Relaxed structures: Fm-3m Ir(110) on Pm-3m LaSn3(110)

3 cells of Ir(110) on 1 of LaSn3(110), with [1-1-2] along [001]; the film is strained by +1.9% and +1.9% in the plane and −0.7% along its normal. The learned potential PET-MAD placed the film on the substrate, for up to three pairs of terminations. DFT then relaxed up to 6 Å on each side of the interface, with the rest of the substrate held and the rest of the film rigid, and the same atoms of each slab alone.

The strained slab of Fm-3m Ir(110) alone (Ir27), relaxed in r2SCAN+rVV10:
27
Lattice="4.7812 0 0 0 6.7616 0 0 0 24" pbc="T T F"
Ir 1.619 0.403 6.78
Ir 3.212 2.655 6.78
Ir 0.025 4.91 6.779
Ir 4.009 0.401 7.932
Ir 0.822 2.655 7.932
Ir 2.415 4.909 7.932
Ir 1.618 0.402 9.335
Ir 3.212 2.655 9.335
Ir 0.024 4.909 9.335
Ir 4.009 0.402 10.681
Ir 0.822 2.656 10.681
Ir 2.415 4.91 10.681
Ir 1.618 0.402 12.005
Ir 3.212 2.656 12.005
Ir 0.024 4.91 12.005
Ir 4.009 0.401 13.319
Ir 0.821 2.654 13.319
Ir 2.415 4.908 13.319
Ir 1.62 0.401 14.683
Ir 3.213 2.655 14.683
Ir 0.026 4.909 14.683
Ir 4.012 0.4 16.089
Ir 0.825 2.654 16.089
Ir 2.418 4.908 16.089
Ir 1.623 0.398 17.245
Ir 3.216 2.652 17.245
Ir 0.029 4.906 17.245

The interface (Ir27La4Sn12), relaxed in r2SCAN+rVV10:
43
Lattice="4.7812 0 0 0 6.7616 0 0 0 38.4" pbc="T T F"
Sn 4.777 3.388 7.249
La 0 0.005 7.62
Sn 2.391 1.873 8.842
Sn 2.392 4.894 8.839
Sn 4.781 -0.001 10.778
La 4.779 3.381 10.787
Sn 2.391 1.69 12.356
Sn 2.391 5.071 12.356
La 0 0 14.046
Sn 0 3.381 14.046
Sn 2.379 1.803 15.533
Sn 2.397 5.053 15.785
La 0.021 3.309 17.399
Sn 0.121 6.457 18.245
Sn 2.564 1.325 18.453
Sn 2.402 4.662 19.238
Ir 0.004 4.78 20.529
Ir 1.57 0.258 20.618
Ir 3.233 2.525 20.652
Ir 3.99 0.283 21.93
Ir 0.802 2.521 21.901
Ir 2.395 4.777 21.982
Ir 1.604 0.273 23.245
Ir 0.003 4.779 23.235
Ir 3.193 2.527 23.273
Ir 3.991 0.273 24.618
Ir 0.807 2.526 24.613
Ir 2.399 4.782 24.637
Ir 1.601 0.273 25.958
Ir 3.195 2.527 25.958
Ir 0.007 4.781 25.958
Ir 3.991 0.271 27.272
Ir 0.804 2.525 27.272
Ir 2.398 4.779 27.272
Ir 1.603 0.272 28.636
Ir 3.196 2.526 28.636
Ir 0.009 4.779 28.636
Ir 3.995 0.271 30.042
Ir 0.808 2.525 30.042
Ir 2.401 4.779 30.042
Ir 1.605 0.269 31.198
Ir 3.199 2.523 31.198
Ir 0.012 4.777 31.198

The interface (Ir27La4Sn12), relaxed in r2SCAN+rVV10:
43
Lattice="4.7812 0 0 0 6.7616 0 0 0 38.4" pbc="T T F"
Sn 2.382 1.438 7.103
Sn 2.389 5.315 7.126
Sn 4.778 6.759 8.512
La 4.779 3.378 8.648
Sn 2.395 1.723 10.322
Sn 2.391 5.033 10.328
La 0 0 11.956
Sn 0 3.381 11.956
Sn 2.391 1.69 13.646
Sn 2.391 5.071 13.646
La 0.006 3.377 15.257
Sn 4.696 0.02 15.361
Sn 2.398 5.194 16.837
Sn 2.396 1.581 16.961
La 0.11 6.551 18.891
Sn 2.925 3.574 19.382
Ir 0.53 3.629 20.798
Ir 2.17 5.888 20.845
Ir 3.669 1.381 20.866
Ir 1.284 1.349 22.064
Ir 4.55 5.886 22.093
Ir 2.913 3.646 22.173
Ir 0.522 3.621 23.443
Ir 3.701 1.368 23.486
Ir 2.135 5.887 23.478
Ir 1.319 1.373 24.81
Ir 2.917 3.628 24.834
Ir 4.516 5.879 24.827
Ir 3.714 1.373 26.156
Ir 0.526 3.626 26.156
Ir 2.12 5.88 26.156
Ir 1.323 1.371 27.47
Ir 2.917 3.624 27.47
Ir 4.51 5.878 27.47
Ir 3.715 1.371 28.834
Ir 0.528 3.625 28.834
Ir 2.121 5.879 28.834
Ir 1.326 1.37 30.24
Ir 2.92 3.624 30.24
Ir 4.514 5.878 30.24
Ir 3.718 1.368 31.396
Ir 0.531 3.622 31.396
Ir 2.124 5.876 31.396
